Relaxed structures from a DFT study of atomic F adsorbed on hydroxylated monoclinic HfO2(-111), with 2.3 terminal OH and 2.3 bridging OH per nm²

They can include metastable forms and reference structures, such as a clean host or a free molecule. Learned potentials proposed many of the starting structures, and made any amorphous part.

A slab (FH12Hf36O78, net moment 1 μB), relaxed in r2SCAN+rVV10 with the first 45 atoms held:
127
Lattice="11.8704 0 0 -4.9449 11.0328 0 0 0 28" pbc="T T F"
H 5.751 0.775 5.004
H 0.148 4.439 5
H 6.411 8.122 5.001
O 6.536 0.742 5.556
O 0.933 4.409 5.553
O 7.196 8.091 5.554
H 7.313 2.317 5.789
H 1.708 5.995 5.787
H -3.897 9.674 5.787
O 7.827 3.063 6.194
O 2.221 6.74 6.193
O -3.384 10.418 6.194
O 10.59 0.437 6.717
O 4.985 4.115 6.717
O -0.62 7.793 6.717
O 4.18 0.523 6.891
O -1.425 4.201 6.891
O 4.84 7.878 6.891
O 1.743 1.992 7.309
Hf 9.5 2.307 7.263
O 8.008 5.67 7.308
Hf 3.895 5.984 7.263
O 2.403 9.348 7.307
Hf -1.71 9.662 7.263
Hf 6.26 0.164 7.485
O 8.253 0.694 7.528
Hf 3.756 2.563 7.468
Hf 0.655 3.841 7.484
O 2.648 4.372 7.528
Hf -1.849 6.241 7.467
Hf 6.92 7.519 7.484
O -2.957 8.05 7.527
Hf 4.416 9.918 7.467
Hf 0.508 0.409 7.787
Hf 6.774 4.087 7.787
Hf 1.168 7.764 7.787
O 5.817 2.115 8.188
O 0.213 5.793 8.187
O 6.478 9.47 8.187
O -0.555 2.245 8.378
O 5.71 5.923 8.378
O 0.104 9.6 8.378
O 8.502 3.201 8.729
O 2.897 6.879 8.728
O -2.708 10.556 8.728
O 3.699 2.766 9.429
O -1.911 6.446 9.437
O 4.363 10.121 9.438
O 6.612 0.143 9.79
O 1.004 3.825 9.778
O 7.28 7.512 9.799
O 0.204 0.29 9.945
O 6.473 3.98 9.937
O 0.862 7.66 9.94
Hf 5.491 1.974 10.291
Hf -0.115 5.65 10.282
Hf 6.158 9.334 10.302
Hf -0.268 2.272 10.544
Hf 5.997 5.958 10.543
O 4.221 0.414 10.608
O -1.378 4.083 10.618
O 4.885 7.772 10.611
Hf 0.384 9.636 10.571
O 9.626 1.672 10.679
O 4.023 5.368 10.679
Hf 2.903 7.182 10.749
O -1.592 9.031 10.688
Hf 8.512 3.489 10.752
Hf -2.699 10.848 10.761
Hf 8.356 0.112 10.987
Hf 2.754 3.804 10.967
Hf -2.855 7.475 11.011
O 1.77 1.8 11.346
O 8.035 5.466 11.363
O 2.421 9.153 11.365
O 7.233 1.948 11.5
O 1.629 5.639 11.488
O -3.977 9.306 11.557
O 4.554 3.018 11.826
O -1.06 6.654 11.839
O 5.205 10.337 11.86
O -0.285 2.503 12.579
O 5.995 6.243 12.574
O 0.366 9.901 12.601
O 8.808 3.503 12.915
O 3.197 7.207 12.918
O -2.386 10.903 12.912
O 2.421 3.684 13.048
O -3.163 7.33 13.113
O 3.082 11.018 13.087
Hf 1.483 1.688 13.505
Hf 7.739 5.354 13.506
Hf 2.095 9.042 13.515
O 0 5.02 13.714
O 5.595 1.419 13.752
Hf 7.585 1.923 13.804
Hf 4.503 3.258 13.781
Hf 2.001 5.603 13.79
Hf -1.091 6.773 13.792
O 6.284 8.764 13.845
Hf 5.149 10.562 13.817
Hf -3.595 9.32 13.875
O 0.243 0.094 14.005
Hf -1.266 3.416 14.046
O 6.517 3.781 13.985
Hf 5.006 7.156 14.035
O 0.895 7.419 14.002
Hf -0.622 10.906 14.104
O -1.434 8.847 14.266
O 9.664 1.552 14.427
O 4.056 5.267 14.403
O 3.275 1.777 14.529
O -2.338 5.279 14.58
O 3.912 9.019 14.563
O 0.429 2.701 15.1
O 6.654 6.332 15.099
O 1.072 10.081 15.109
H 0.942 3.458 15.494
H 7.208 7.034 15.511
O -2.241 10.399 15.501
H 1.596 10.814 15.524
O 7.305 1.353 15.737
O 1.692 5.003 15.712
F -3.737 8.387 15.668
H 8.092 1.319 16.286
H 2.467 4.967 16.279
H -2.266 9.797 16.257

A slab (FH12Hf36O78, net moment 1 μB), relaxed in r2SCAN+rVV10 with the first 45 atoms held:
127
Lattice="11.8704 0 0 -4.9449 11.0328 0 0 0 28" pbc="T T F"
H 5.751 0.775 5.004
H 0.148 4.439 5
H 6.411 8.122 5.001
O 6.536 0.742 5.556
O 0.933 4.409 5.553
O 7.196 8.091 5.554
H 7.313 2.317 5.789
H 1.708 5.995 5.787
H -3.897 9.674 5.787
O 7.827 3.063 6.194
O 2.221 6.74 6.193
O -3.384 10.418 6.194
O 10.59 0.437 6.717
O 4.985 4.115 6.717
O -0.62 7.793 6.717
O 4.18 0.523 6.891
O -1.425 4.201 6.891
O 4.84 7.878 6.891
O 1.743 1.992 7.309
Hf 9.5 2.307 7.263
O 8.008 5.67 7.308
Hf 3.895 5.984 7.263
O 2.403 9.348 7.307
Hf -1.71 9.662 7.263
Hf 6.26 0.164 7.485
O 8.253 0.694 7.528
Hf 3.756 2.563 7.468
Hf 0.655 3.841 7.484
O 2.648 4.372 7.528
Hf -1.849 6.241 7.467
Hf 6.92 7.519 7.484
O -2.957 8.05 7.527
Hf 4.416 9.918 7.467
Hf 0.508 0.409 7.787
Hf 6.774 4.087 7.787
Hf 1.168 7.764 7.787
O 5.817 2.115 8.188
O 0.213 5.793 8.187
O 6.478 9.47 8.187
O -0.555 2.245 8.378
O 5.71 5.923 8.378
O 0.104 9.6 8.378
O 8.502 3.201 8.729
O 2.897 6.879 8.728
O -2.708 10.556 8.728
O 3.697 2.758 9.43
O -1.909 6.437 9.431
O 4.362 10.124 9.439
O 6.61 0.14 9.802
O 1.008 3.824 9.777
O 7.275 7.511 9.793
O 0.208 0.295 9.942
O 6.467 3.976 9.933
O 0.861 7.663 9.944
Hf 5.497 1.977 10.293
Hf -0.105 5.646 10.283
Hf 6.145 9.336 10.29
Hf -0.266 2.273 10.544
Hf 5.994 5.955 10.544
O 4.227 0.411 10.622
O -1.379 4.082 10.608
O 4.884 7.772 10.605
Hf 0.381 9.634 10.609
O 9.63 1.666 10.683
O 4.024 5.37 10.677
O -1.598 9.031 10.691
Hf 8.514 3.481 10.75
Hf 2.899 7.185 10.752
Hf -2.681 10.864 10.751
Hf 8.354 0.114 10.998
Hf 2.759 3.808 10.968
Hf -2.847 7.456 10.977
O 1.776 1.8 11.347
O 8.028 5.455 11.344
O 2.419 9.159 11.37
O 7.234 1.948 11.501
O 1.63 5.643 11.482
O -3.973 9.316 11.521
O 4.559 3.015 11.828
O -1.063 6.649 11.831
O 5.214 10.32 11.871
O -0.279 2.525 12.571
O 6 6.258 12.579
O 0.329 9.847 12.653
O 8.812 3.505 12.915
O 3.205 7.199 12.918
O 2.43 3.704 13.04
O -2.377 10.916 12.956
O -3.195 7.309 13.069
O 3.09 11.026 13.09
Hf 1.485 1.707 13.505
Hf 7.75 5.347 13.489
Hf 2.091 9.04 13.521
O 0.004 5.028 13.716
Hf -3.607 9.321 13.689
O 5.595 1.429 13.801
Hf 7.587 1.925 13.827
Hf 4.504 3.262 13.787
Hf 1.995 5.607 13.806
Hf -1.1 6.797 13.784
Hf 5.154 10.57 13.829
O 6.316 8.763 13.912
O 0.257 0.098 13.986
Hf -1.256 3.433 14.043
O 6.519 3.791 13.975
Hf 5.002 7.153 14.046
O 0.896 7.415 14.015
O -1.501 8.847 14.223
Hf -0.62 10.929 14.254
O 9.681 1.552 14.416
O 4.071 5.28 14.423
O 3.254 1.808 14.522
O -2.338 5.297 14.57
O 3.935 9.01 14.554
O 0.423 2.704 15.098
O 6.695 6.343 15.113
O 1.177 10.08 15.092
H 0.941 3.452 15.503
H 7.252 6.963 15.606
H 1.67 10.778 15.578
O 1.703 4.986 15.717
O -3.225 8.737 15.653
O 7.351 1.415 15.768
F -1.401 10.702 16.051
H -2.622 9.326 16.151
H 8.14 1.404 16.316
H 2.47 4.945 16.293

A slab (FH12Hf36O78, net moment 1 μB), relaxed in r2SCAN+rVV10 with the first 45 atoms held:
127
Lattice="11.8704 0 0 -4.9449 11.0328 0 0 0 28" pbc="T T F"
H 5.751 0.775 5.004
H 0.148 4.439 5
H 6.411 8.122 5.001
O 6.536 0.742 5.556
O 0.933 4.409 5.553
O 7.196 8.091 5.554
H 7.313 2.317 5.789
H 1.708 5.995 5.787
H -3.897 9.674 5.787
O 7.827 3.063 6.194
O 2.221 6.74 6.193
O -3.384 10.418 6.194
O 10.59 0.437 6.717
O 4.985 4.115 6.717
O -0.62 7.793 6.717
O 4.18 0.523 6.891
O -1.425 4.201 6.891
O 4.84 7.878 6.891
O 1.743 1.992 7.309
Hf 9.5 2.307 7.263
O 8.008 5.67 7.308
Hf 3.895 5.984 7.263
O 2.403 9.348 7.307
Hf -1.71 9.662 7.263
Hf 6.26 0.164 7.485
O 8.253 0.694 7.528
Hf 3.756 2.563 7.468
Hf 0.655 3.841 7.484
O 2.648 4.372 7.528
Hf -1.849 6.241 7.467
Hf 6.92 7.519 7.484
O -2.957 8.05 7.527
Hf 4.416 9.918 7.467
Hf 0.508 0.409 7.787
Hf 6.774 4.087 7.787
Hf 1.168 7.764 7.787
O 5.817 2.115 8.188
O 0.213 5.793 8.187
O 6.478 9.47 8.187
O -0.555 2.245 8.378
O 5.71 5.923 8.378
O 0.104 9.6 8.378
O 8.502 3.201 8.729
O 2.897 6.879 8.728
O -2.708 10.556 8.728
O 3.697 2.767 9.436
O -1.895 6.449 9.445
O 4.362 10.136 9.425
O 6.607 0.163 9.775
O 1.018 3.849 9.807
O 7.282 7.491 9.793
O 0.197 0.298 9.931
O 6.465 3.987 9.943
O 0.864 7.643 9.951
Hf 5.485 1.977 10.296
Hf -0.105 5.657 10.303
Hf 6.153 9.335 10.287
Hf -0.27 2.286 10.54
Hf 0.394 9.636 10.542
O 4.219 0.4 10.6
O -1.385 4.097 10.583
Hf 5.983 5.963 10.57
O 4.882 7.774 10.571
O 9.633 1.7 10.696
O 4.011 5.363 10.688
O -1.575 9.006 10.701
Hf -2.699 10.83 10.748
Hf 8.506 3.51 10.758
Hf 2.912 7.196 10.751
Hf 8.356 0.138 10.964
Hf 2.767 3.792 11.002
Hf -2.855 7.455 11.002
O 1.75 1.767 11.338
O 2.429 9.185 11.322
O 8.006 5.477 11.387
O 7.231 1.972 11.494
O -3.98 9.291 11.497
O 1.639 5.646 11.591
O 5.209 10.37 11.821
O 4.527 2.951 11.866
O -1.063 6.589 11.899
O -0.257 2.643 12.573
O 5.968 6.276 12.614
O 0.397 9.908 12.568
O 8.813 3.542 12.929
O 3.252 7.301 12.858
O -2.396 10.834 12.896
O 8.043 0.037 13.048
O 2.393 3.627 13.052
O -3.181 7.343 13.102
Hf 1.489 1.665 13.473
Hf 7.696 5.37 13.536
Hf 2.154 9.076 13.495
O 5.605 1.369 13.765
Hf 7.595 1.95 13.811
Hf 4.461 3.117 13.848
Hf 2.088 5.667 13.788
Hf -1.082 6.898 13.846
O 6.248 8.79 13.754
Hf -3.623 9.278 13.799
Hf 5.166 10.639 13.775
O 0.25 0.112 13.947
O 4.293 5.214 13.904
O 0.924 7.473 13.899
O 6.508 3.754 14.041
Hf -0.597 10.785 14.046
Hf -1.237 3.486 14.066
O 0.131 5.117 14.129
Hf 4.95 7.284 14.139
O 9.691 1.626 14.424
O -1.53 8.899 14.429
O 3.943 9.176 14.548
O 3.243 1.547 14.561
O -2.331 5.339 14.553
O 0.432 2.617 15.114
O 6.64 6.423 15.133
O 1.09 10.054 15.101
O 2.881 4.279 15.363
F 3.182 6.824 15.355
H 1.05 3.234 15.536
H 7.169 7.151 15.548
H 1.608 10.802 15.503
O 7.339 1.308 15.726
O -3.906 8.743 15.739
H 3.243 4.816 16.081
H 8.13 1.26 16.268
H -3.119 8.713 16.289

A slab (FH12Hf36O78, net moment 1 μB), relaxed in r2SCAN+rVV10 with the first 45 atoms held:
127
Lattice="11.8704 0 0 -4.9449 11.0328 0 0 0 28" pbc="T T F"
H 5.751 0.775 5.004
H 0.148 4.439 5
H 6.411 8.122 5.001
O 6.536 0.742 5.556
O 0.933 4.409 5.553
O 7.196 8.091 5.554
H 7.313 2.317 5.789
H 1.708 5.995 5.787
H -3.897 9.674 5.787
O 7.827 3.063 6.194
O 2.221 6.74 6.193
O -3.384 10.418 6.194
O 10.59 0.437 6.717
O 4.985 4.115 6.717
O -0.62 7.793 6.717
O 4.18 0.523 6.891
O -1.425 4.201 6.891
O 4.84 7.878 6.891
O 1.743 1.992 7.309
Hf 9.5 2.307 7.263
O 8.008 5.67 7.308
Hf 3.895 5.984 7.263
O 2.403 9.348 7.307
Hf -1.71 9.662 7.263
Hf 6.26 0.164 7.485
O 8.253 0.694 7.528
Hf 3.756 2.563 7.468
Hf 0.655 3.841 7.484
O 2.648 4.372 7.528
Hf -1.849 6.241 7.467
Hf 6.92 7.519 7.484
O -2.957 8.05 7.527
Hf 4.416 9.918 7.467
Hf 0.508 0.409 7.787
Hf 6.774 4.087 7.787
Hf 1.168 7.764 7.787
O 5.817 2.115 8.188
O 0.213 5.793 8.187
O 6.478 9.47 8.187
O -0.555 2.245 8.378
O 5.71 5.923 8.378
O 0.104 9.6 8.378
O 8.502 3.201 8.729
O 2.897 6.879 8.728
O -2.708 10.556 8.728
O 3.703 2.773 9.43
O -1.9 6.464 9.439
O 4.363 10.124 9.426
O 6.617 0.145 9.778
O 1.014 3.842 9.787
O 7.277 7.498 9.806
O 0.199 0.299 9.939
O 6.47 3.99 9.946
O 0.866 7.652 9.943
Hf 5.502 1.969 10.281
Hf -0.122 5.661 10.285
Hf 6.161 9.33 10.29
Hf -0.267 2.285 10.543
O 4.224 0.407 10.583
O -1.389 4.093 10.562
Hf 5.991 5.965 10.611
O 4.884 7.763 10.591
Hf 0.389 9.633 10.553
O 9.642 1.681 10.715
O 4.016 5.359 10.714
O -1.578 9.023 10.699
Hf -2.698 10.843 10.747
Hf 8.508 3.505 10.75
Hf 2.924 7.19 10.751
Hf 8.362 0.12 10.968
Hf 2.759 3.786 10.973
Hf -2.856 7.473 11.015
O 1.773 1.791 11.331
O 2.427 9.155 11.348
O 8.031 5.481 11.366
O 7.236 1.963 11.484
O 1.631 5.644 11.523
O -3.974 9.306 11.503
O 4.546 2.967 11.828
O 5.173 10.283 11.836
O -1.062 6.617 11.877
O -0.227 2.69 12.556
O 0.386 9.919 12.581
O 5.984 6.255 12.659
O 8.819 3.531 12.913
O -2.352 10.88 12.897
O 8.037 0.03 13.047
O 3.25 7.244 12.956
O 2.429 3.652 13.068
O -3.181 7.362 13.12
Hf 1.502 1.691 13.473
Hf 7.731 5.364 13.504
Hf 2.142 9.068 13.5
O 0.206 0.167 13.666
O 5.617 1.355 13.745
Hf 2.015 5.65 13.692
Hf 7.606 1.933 13.802
Hf 4.517 3.13 13.778
Hf -1.101 6.885 13.832
Hf -3.579 9.363 13.823
Hf 5.162 10.626 13.78
Hf -1.246 3.483 14.046
O 6.515 3.748 14.005
O 0.078 5.09 13.983
O 0.928 7.459 13.954
O 6.314 8.826 13.992
Hf -0.601 10.796 14.077
O 4.116 5.183 14.249
Hf 5.005 7.283 14.259
O 9.69 1.603 14.405
O -1.496 8.856 14.378
O 3.909 9.147 14.525
O 3.28 1.649 14.562
O -2.324 5.315 14.562
O 0.423 2.619 15.107
O 6.799 6.368 15.101
O 1.09 10.056 15.115
H 1.612 10.8 15.515
O 7.337 1.333 15.726
H 0.972 3.196 15.653
O 2.417 5.172 15.684
O -3.475 10.031 15.7
H 6.71 6.025 15.994
F 4.392 7.013 16.118
H 3.048 5.74 16.169
H 8.124 1.278 16.275
H -2.871 9.615 16.319

A slab (H12Hf36O78), relaxed in r2SCAN+rVV10 with the first 45 atoms held:
126
Lattice="11.8704 0 0 -4.9449 11.0328 0 0 0 28" pbc="T T F"
H 5.751 0.775 5.004
H 0.148 4.439 5
H 6.411 8.122 5.001
O 6.536 0.742 5.556
O 0.933 4.409 5.553
O 7.196 8.091 5.554
H 7.313 2.317 5.789
H 1.708 5.995 5.787
H -3.897 9.674 5.787
O 7.827 3.063 6.194
O 2.221 6.74 6.193
O -3.384 10.418 6.194
O 10.59 0.437 6.717
O 4.985 4.115 6.717
O -0.62 7.793 6.717
O 4.18 0.523 6.891
O -1.425 4.201 6.891
O 4.84 7.878 6.891
O 1.743 1.992 7.309
Hf 9.5 2.307 7.263
O 8.008 5.67 7.308
Hf 3.895 5.984 7.263
O 2.403 9.348 7.307
Hf -1.71 9.662 7.263
Hf 6.26 0.164 7.485
O 8.253 0.694 7.528
Hf 3.756 2.563 7.468
Hf 0.655 3.841 7.484
O 2.648 4.372 7.528
Hf -1.849 6.241 7.467
Hf 6.92 7.519 7.484
O -2.957 8.05 7.527
Hf 4.416 9.918 7.467
Hf 0.508 0.409 7.787
Hf 6.774 4.087 7.787
Hf 1.168 7.764 7.787
O 5.817 2.115 8.188
O 0.213 5.793 8.187
O 6.478 9.47 8.187
O -0.555 2.245 8.378
O 5.71 5.923 8.378
O 0.104 9.6 8.378
O 8.502 3.201 8.729
O 2.897 6.879 8.728
O -2.708 10.556 8.728
O 3.708 2.786 9.427
O -1.912 6.452 9.434
O 4.373 10.134 9.443
O 6.624 0.141 9.8
O 1.007 3.839 9.772
O 7.286 7.524 9.806
O 0.201 0.29 9.949
O 6.471 3.979 9.939
O 0.862 7.663 9.946
Hf 5.498 1.975 10.291
Hf -0.113 5.654 10.281
Hf 6.154 9.335 10.299
Hf -0.268 2.285 10.538
Hf 5.998 5.965 10.546
O 4.221 0.415 10.554
O -1.389 4.084 10.586
O 4.882 7.769 10.569
Hf 0.377 9.643 10.597
O 9.635 1.656 10.713
O 4.037 5.372 10.707
O -1.601 9.036 10.693
Hf -2.689 10.872 10.736
Hf 8.512 3.478 10.756
Hf 2.902 7.188 10.758
Hf 8.354 0.1 11.006
Hf 2.76 3.813 10.964
Hf -2.848 7.468 11.01
O 1.769 1.827 11.31
O 8.026 5.454 11.356
O 2.417 9.154 11.373
O 7.231 1.942 11.51
O 1.63 5.642 11.491
O -3.971 9.322 11.576
O 4.547 2.986 11.834
O -1.077 6.641 11.834
O 5.195 10.246 11.9
O -0.261 2.589 12.558
O 6.031 6.347 12.583
O 0.368 9.941 12.621
O -2.33 10.961 12.834
O 8.817 3.506 12.924
O 3.221 7.216 12.918
O 2.447 3.697 13.052
O -3.222 7.317 13.112
O 3.089 11.024 13.103
Hf 1.501 1.728 13.46
Hf 7.764 5.348 13.493
Hf 2.09 9.059 13.52
Hf -3.514 9.389 13.739
O 0.242 0.15 13.807
O 5.566 1.392 13.825
Hf 7.562 1.911 13.82
Hf 4.505 3.228 13.793
O 0.019 5.036 13.759
Hf 2.006 5.619 13.803
Hf -1.1 6.835 13.787
Hf 5.18 10.582 13.847
O 6.507 3.779 13.942
Hf -1.248 3.448 14.045
O 0.916 7.432 13.998
Hf 5.019 7.168 14.065
O -1.502 8.795 14.168
O 6.42 8.807 14.207
Hf -0.711 10.831 14.196
O 9.684 1.548 14.426
O 4.088 5.297 14.411
O 3.94 9.012 14.543
O 3.25 1.768 14.57
O -2.344 5.306 14.586
O 0.437 2.677 15.098
O 6.658 6.254 15.143
O 1.054 10.054 15.142
O -2.6 10.423 15.438
H 0.958 3.428 15.491
H 1.568 10.794 15.549
O 1.742 4.98 15.72
H 7.173 6.835 15.711
O 7.33 1.367 15.762
H 1.912 0.141 15.858
H 8.137 1.329 16.281
H 2.535 4.941 16.26
